Relaxed crystal structures

WCl3 (Pm-3m), relaxed in r2SCAN+rVV10:
{"group": "Pm-3m", "cell": {"a": 4.82}, "sites": [["W", "1a", 0, 0, 0], ["Cl", "3d", 0.5, 0, 0]]}

ScWI6 (Fm-3m), relaxed in r2SCAN+rVV10:
{"group": "Fm-3m", "cell": {"a": 11.264}, "sites": [["Sc", "4b", 0.5, 0.5, 0.5], ["W", "4a", 0, 0, 0], ["I", "24e", 0.2462, 0, 0]]}

K2LiWCl6 (Fm-3m), relaxed in r2SCAN+rVV10:
{"group": "Fm-3m", "cell": {"a": 9.854}, "sites": [["K", "8c", 0.25, 0.25, 0.25], ["Li", "4b", 0.5, 0.5, 0.5], ["W", "4a", 0, 0, 0], ["Cl", "24e", 0.2466, 0, 0]]}

Rb2LiWCl6 (Fm-3m), relaxed in r2SCAN+rVV10:
{"group": "Fm-3m", "cell": {"a": 9.941}, "sites": [["Rb", "8c", 0.25, 0.25, 0.25], ["Li", "4b", 0.5, 0.5, 0.5], ["W", "4a", 0, 0, 0], ["Cl", "24e", 0.2454, 0, 0]]}

ScWCl6 (Fm-3m), relaxed in r2SCANh:
{"group": "Fm-3m", "cell": {"a": 9.805}, "sites": [["Sc", "4b", 0.5, 0.5, 0.5], ["W", "4a", 0, 0, 0], ["Cl", "24e", 0.2474, 0, 0]]}
